Relaxed structures: P21/m MoTe2(001) on R-3m BaGeF6(11-20)

4 cells of MoTe2(001) on 3 of BaGeF6(11-20), with [010] along [0001]; the film is strained by +0.9% and −0.5% in the plane and −0.1% along its normal. The learned potential PET-MAD placed the film on the substrate, for up to three pairs of terminations. DFT then relaxed up to 6 Å on each side of the interface, with the rest of the substrate held and the rest of the film rigid, and the same atoms of each slab alone.

The interface (15 Ba, 90 F, 15 Ge, 16 Mo and 32 Te atoms), relaxed in r2SCAN+rVV10:
168
Lattice="3.4507 6.157 0 -10.9857 6.157 0 0 0 44.8" pbc="T T F"
F -4.206 2.369 7.003
F 0.606 2.369 7.003
F -1.97 3.779 7.002
F -5.568 8.526 7.003
F -8.143 9.936 7.002
F -3.331 9.936 7.002
F -2.259 1.449 8.214
Ge -3.086 3.074 8.188
F -3.91 4.699 8.218
F 0.902 4.699 8.218
F -8.432 7.606 8.214
F -3.62 7.606 8.214
Ge -9.259 9.231 8.188
Ge -4.447 9.231 8.188
F -5.272 10.856 8.218
Ba -6.171 6.154 8.354
Ba -1.359 6.154 8.354
Ba -7.533 12.311 8.354
F -4.194 2.46 9.499
F 0.618 2.46 9.499
F -1.975 3.693 9.496
F -5.555 8.617 9.499
F -8.148 9.85 9.496
F -3.336 9.85 9.496
F -9.729 5.569 10.704
F -4.917 5.569 10.704
F -0.105 5.569 10.704
F -7.429 6.743 10.703
F -2.617 6.743 10.703
F 2.195 6.743 10.703
Ba -0.681 3.077 11.893
F -9.308 7.798 11.949
F -4.496 7.798 11.949
F 0.316 7.798 11.949
Ba -6.855 9.234 11.893
Ba -2.043 9.234 11.893
F -7.849 4.512 11.951
F -3.037 4.512 11.951
F 1.775 4.512 11.951
Ge -8.579 6.155 11.964
Ge -3.767 6.155 11.964
Ge 1.046 6.155 11.964
F -9.739 5.57 13.204
F -4.926 5.57 13.204
F -0.114 5.57 13.204
F -7.421 6.744 13.204
F -2.608 6.744 13.204
F 2.204 6.744 13.204
F -4.246 2.491 14.332
F 0.566 2.491 14.332
F -1.928 3.666 14.332
F -5.607 8.648 14.332
F -8.101 9.823 14.332
F -3.289 9.823 14.332
Ba 0 0 15.586
F -2.351 1.429 15.586
Ge -3.087 3.078 15.586
Ge 1.725 3.078 15.586
F -3.822 4.727 15.586
F 0.99 4.728 15.586
Ba -6.174 6.157 15.586
Ba -1.361 6.157 15.586
F -8.525 7.586 15.586
F -3.713 7.587 15.586
Ge -4.448 9.235 15.586
F -5.184 10.884 15.586
F -4.246 2.491 16.84
F 0.566 2.491 16.84
F -1.928 3.666 16.84
F -5.607 8.648 16.84
F -8.101 9.823 16.84
F -3.289 9.823 16.84
F -9.739 5.57 17.968
F -4.926 5.57 17.968
F -0.114 5.57 17.968
F -7.421 6.744 17.968
F -2.608 6.744 17.968
F 2.204 6.744 17.968
Ba -0.69 3.092 19.243
F -7.853 4.532 19.236
F -3.039 4.528 19.244
F 1.772 4.534 19.247
Ge -8.587 6.173 19.209
Ge -3.774 6.169 19.213
Ge 1.034 6.172 19.212
F -9.31 7.814 19.17
F -4.5 7.812 19.201
F 0.306 7.816 19.195
Ba -6.851 9.244 19.239
Ba -5.495 3.09 19.264
F -9.752 5.602 20.46
F -4.933 5.598 20.467
F -0.132 5.599 20.462
F -7.449 6.769 20.472
F -2.646 6.766 20.486
F 2.161 6.773 20.486
F 0.674 2.465 21.501
F -5.529 8.615 21.631
F -8.073 9.828 21.634
F -3.313 9.871 21.643
F -4.185 2.464 21.654
F -1.932 3.665 21.713
F 0.924 4.715 22.814
Ba 3.422 6.149 22.79
Ba -6.171 6.199 22.814
Ba -1.369 6.157 22.835
Ge 1.714 3.07 22.855
F -3.913 4.723 22.902
F -8.48 7.59 22.937
Ge -4.445 9.276 22.933
F -5.295 10.882 22.875
F -2.302 1.447 23.024
Ge -3.105 3.086 22.98
F -3.602 7.661 22.975
F 0.472 2.403 23.933
F -4.286 2.423 24.125
F -6.793 3.881 24.106
F -5.567 8.596 24.125
F -8.221 9.88 24.123
F -2.022 3.79 24.196
Te 0.439 2.427 26.939
Te -5.039 5.492 26.855
Te 2.168 5.513 26.913
Te -3.306 8.546 26.867
Te -8.706 5.526 27.436
Te -6.985 8.598 27.443
Te -3.183 2.431 27.475
Te -1.459 5.52 27.466
Mo -5.369 3.646 28.8
Mo -3.64 6.726 28.815
Mo 0.129 0.578 28.858
Mo 1.859 3.658 28.851
Mo -6.478 6.298 29.005
Mo -4.756 9.371 29
Mo -0.989 3.224 29.067
Mo 0.743 6.308 29.062
Te -3.172 4.439 30.356
Te -8.632 7.511 30.365
Te -1.443 7.524 30.359
Te -6.903 10.586 30.361
Te -6.803 4.453 30.941
Te -5.079 7.535 30.948
Te -1.303 1.38 31.007
Te 0.423 4.46 31
Te -4.206 3.006 33.827
Te -9.699 6.085 33.827
Te -2.481 6.085 33.827
Te -7.973 9.163 33.827
Te -0.581 2.994 34.43
Te -6.074 6.072 34.43
Te 1.144 6.072 34.43
Te -4.349 9.15 34.43
Mo -3.92 4.864 35.769
Mo -9.412 7.942 35.769
Mo -2.194 7.942 35.769
Mo -7.687 11.021 35.769
Mo -2.795 2.21 35.977
Mo -8.287 5.288 35.977
Mo -1.069 5.288 35.977
Mo -6.562 8.367 35.977
Te -0.638 1.002 37.352
Te -6.131 4.08 37.352
Te 1.087 4.08 37.352
Te -4.406 7.159 37.352
Te -2.505 4.073 37.92
Te -7.998 7.151 37.92
Te -0.78 7.151 37.92
Te -6.273 10.23 37.92

The strained slab of P21/m MoTe2(001) alone (16 Mo and 32 Te atoms), relaxed in r2SCAN+rVV10:
48
Lattice="3.4507 6.157 0 -10.9857 6.157 0 0 0 24" pbc="T T F"
Te 0.44 2.416 6.496
Te -5.053 5.494 6.496
Te 2.165 5.494 6.496
Te -3.327 8.573 6.496
Te -3.219 2.442 7.074
Te -8.711 5.521 7.074
Te -1.493 5.521 7.074
Te -6.986 8.6 7.074
Mo 0.111 0.577 8.439
Mo -5.381 3.656 8.439
Mo 1.837 3.656 8.439
Mo -3.656 6.734 8.439
Mo -1.003 3.22 8.638
Mo -6.496 6.298 8.638
Mo 0.722 6.298 8.638
Mo -4.771 9.377 8.638
Te -3.171 4.436 9.962
Te -8.664 7.515 9.962
Te -1.446 7.515 9.962
Te -6.938 10.593 9.962
Te -1.339 1.384 10.577
Te -6.832 4.463 10.577
Te 0.386 4.463 10.577
Te -5.106 7.541 10.577
Te -4.445 3.133 13.392
Te -9.938 6.212 13.392
Te -2.72 6.212 13.392
Te -8.213 9.29 13.392
Te -0.821 3.121 13.996
Te -6.313 6.199 13.996
Te 0.905 6.199 13.996
Te -4.588 9.278 13.996
Mo -4.159 4.991 15.335
Mo -9.652 8.069 15.335
Mo -2.434 8.069 15.335
Mo -7.926 11.148 15.335
Mo -3.034 2.337 15.543
Mo -8.527 5.415 15.543
Mo -1.309 5.415 15.543
Mo -6.802 8.494 15.543
Te -0.878 1.129 16.917
Te -6.371 4.208 16.917
Te 0.847 4.208 16.917
Te -4.646 7.286 16.917
Te -2.745 4.2 17.486
Te -8.238 7.278 17.486
Te -1.02 7.278 17.486
Te -6.512 10.357 17.486

The interface (15 Ba, 90 F, 15 Ge, 16 Mo and 32 Te atoms), relaxed in r2SCAN+rVV10:
168
Lattice="3.4507 6.157 0 -10.9857 6.157 0 0 0 44.8" pbc="T T F"
F -4.206 2.369 6.996
F 0.606 2.369 6.996
F -1.97 3.779 6.994
F -5.568 8.526 6.996
F -8.143 9.936 6.994
F -3.331 9.936 6.994
F -2.259 1.449 8.207
Ge -3.086 3.074 8.18
F -3.91 4.699 8.21
F 0.902 4.699 8.21
F -8.432 7.606 8.207
F -3.62 7.606 8.207
Ge -9.259 9.231 8.18
Ge -4.447 9.231 8.18
F -5.272 10.856 8.21
Ba -6.171 6.154 8.346
Ba -1.359 6.154 8.346
Ba -7.533 12.311 8.346
F -4.194 2.46 9.491
F 0.618 2.46 9.491
F -1.975 3.693 9.488
F -5.555 8.617 9.491
F -8.148 9.85 9.488
F -3.336 9.85 9.488
F -9.729 5.569 10.696
F -4.917 5.569 10.696
F -0.105 5.569 10.696
F -7.429 6.743 10.695
F -2.617 6.743 10.695
F 2.195 6.743 10.695
Ba -0.681 3.077 11.886
F -7.849 4.512 11.943
F -3.037 4.512 11.943
F 1.775 4.512 11.943
F -9.308 7.798 11.941
F -4.496 7.798 11.941
F 0.316 7.798 11.941
Ba -6.855 9.234 11.886
Ba -2.043 9.234 11.886
Ge -8.579 6.155 11.956
Ge -3.767 6.155 11.956
Ge 1.046 6.155 11.956
F -9.739 5.57 13.197
F -4.926 5.57 13.197
F -0.114 5.57 13.197
F -7.421 6.744 13.197
F -2.608 6.744 13.197
F 2.204 6.744 13.197
F -4.246 2.491 14.324
F 0.566 2.491 14.324
F -1.928 3.666 14.324
F -5.607 8.648 14.324
F -8.101 9.823 14.324
F -3.289 9.823 14.324
Ba 0 0 15.578
F -2.351 1.429 15.578
Ge -3.087 3.078 15.578
Ge 1.725 3.078 15.578
F -3.822 4.727 15.578
F 0.99 4.728 15.578
Ba -6.174 6.157 15.578
Ba -1.361 6.157 15.578
F -8.525 7.586 15.578
F -3.713 7.587 15.578
Ge -4.448 9.235 15.578
F -5.184 10.884 15.578
F -4.246 2.491 16.832
F 0.566 2.491 16.832
F -1.928 3.666 16.832
F -5.607 8.648 16.832
F -8.101 9.823 16.832
F -3.289 9.823 16.832
F -9.739 5.57 17.96
F -4.926 5.57 17.96
F -0.114 5.57 17.96
F -7.421 6.744 17.96
F -2.608 6.744 17.96
F 2.204 6.744 17.96
Ba -5.488 3.086 19.233
F -7.851 4.535 19.238
F -3.039 4.532 19.229
F 1.772 4.531 19.235
Ge -8.591 6.173 19.202
Ge -3.776 6.173 19.2
Ge 1.038 6.173 19.203
F -9.319 7.817 19.174
F -4.499 7.813 19.161
F 0.311 7.816 19.183
Ba -6.865 9.251 19.232
Ba -0.682 3.092 19.257
F -9.77 5.607 20.447
F -4.951 5.605 20.447
F -0.139 5.611 20.451
F -7.45 6.767 20.469
F -2.634 6.769 20.468
F 2.179 6.767 20.472
F -5.51 8.614 21.492
F -4.146 2.453 21.619
F 0.645 2.469 21.643
F -1.945 3.715 21.644
F -3.269 9.795 21.63
F -8.096 9.836 21.689
Ba 0.008 0.014 22.824
Ba -6.205 6.136 22.78
Ba -1.362 6.195 22.815
F -5.241 10.871 22.8
Ge -3.073 3.11 22.933
F -3.924 4.716 22.878
F 0.906 4.729 22.877
F -3.701 7.569 22.934
Ge -4.48 9.214 22.851
F -2.226 1.498 22.975
Ge 1.727 3.101 22.963
F -8.455 7.62 23.008
F -5.747 8.581 23.928
F -4.209 2.426 24.116
F 0.558 2.44 24.13
F -1.98 3.861 24.128
F -3.413 9.854 24.118
F -8.183 9.983 24.183
Te -1.353 2.204 26.812
Te 0.377 5.299 26.801
Te -6.821 5.318 26.879
Te -5.085 8.374 26.887
Te -3.273 5.332 27.405
Te -8.741 8.385 27.406
Te -1.554 8.401 27.417
Te -7.012 11.48 27.405
Mo 0.06 3.447 28.741
Mo -5.418 6.544 28.822
Mo 1.788 6.528 28.757
Mo -3.696 9.618 28.81
Mo -2.775 3.018 28.964
Mo -8.26 6.112 29.011
Mo -1.043 6.099 28.969
Mo -6.543 9.181 29.003
Te 0.536 1.168 30.297
Te -4.924 4.234 30.322
Te 2.26 4.239 30.289
Te -3.196 7.317 30.331
Te -1.355 4.247 30.897
Te 0.369 7.33 30.905
Te -5.139 10.42 30.947
Te -6.862 7.346 30.956
Te 1.435 2.692 33.806
Te -4.058 5.771 33.806
Te 3.16 5.771 33.806
Te -2.333 8.849 33.806
Te -2.145 2.674 34.406
Te -7.638 5.752 34.406
Te -0.419 5.753 34.406
Te -5.912 8.831 34.406
Mo 0.004 1.467 35.752
Mo -5.489 4.546 35.752
Mo 1.73 4.546 35.752
Mo -3.763 7.624 35.752
Mo -2.641 4.971 35.955
Mo -8.134 8.05 35.955
Mo -0.915 8.05 35.955
Mo -6.408 11.128 35.955
Te -0.486 3.762 37.332
Te -5.979 6.841 37.332
Te 1.239 6.841 37.332
Te -4.254 9.919 37.332
Te -4.075 3.753 37.901
Te -9.567 6.832 37.901
Te -2.349 6.832 37.901
Te -7.842 9.91 37.901

The strained slab of P21/m MoTe2(001) alone (16 Mo and 32 Te atoms), relaxed in r2SCAN+rVV10:
48
Lattice="3.4507 6.157 0 -10.9857 6.157 0 0 0 24" pbc="T T F"
Te -1.444 2.276 6.423
Te -6.936 5.355 6.422
Te 0.279 5.356 6.417
Te -5.213 8.434 6.418
Te -3.363 5.374 6.997
Te -8.856 8.453 6.998
Te -1.637 8.453 7
Te -7.13 11.532 7
Mo -0.035 3.515 8.359
Mo -5.527 6.592 8.359
Mo 1.685 6.585 8.358
Mo -3.806 9.664 8.359
Mo -2.873 3.08 8.573
Mo -8.365 6.158 8.573
Mo -1.151 6.154 8.573
Mo -6.642 9.232 8.573
Te 0.445 1.218 9.892
Te -5.048 4.296 9.894
Te 2.172 4.296 9.899
Te -3.321 7.374 9.899
Te -1.458 4.307 10.51
Te -6.95 7.384 10.51
Te 0.265 7.386 10.507
Te -5.226 10.463 10.507
Te -3.902 5.677 13.398
Te -9.395 8.756 13.398
Te -2.176 8.756 13.398
Te -7.669 11.834 13.398
Te -1.989 2.58 13.998
Te -7.481 5.659 13.998
Te -0.263 5.659 13.998
Te -5.756 8.737 13.998
Mo 0.16 1.374 15.344
Mo -5.332 4.452 15.344
Mo 1.886 4.452 15.344
Mo -3.607 7.531 15.344
Mo -2.485 4.878 15.546
Mo -7.977 7.956 15.546
Mo -0.759 7.956 15.546
Mo -6.252 11.035 15.546
Te -0.33 3.668 16.924
Te -5.823 6.747 16.924
Te 1.395 6.747 16.924
Te -4.098 9.825 16.924
Te -3.918 3.659 17.492
Te -9.411 6.738 17.492
Te -2.193 6.738 17.492
Te -7.686 9.817 17.492
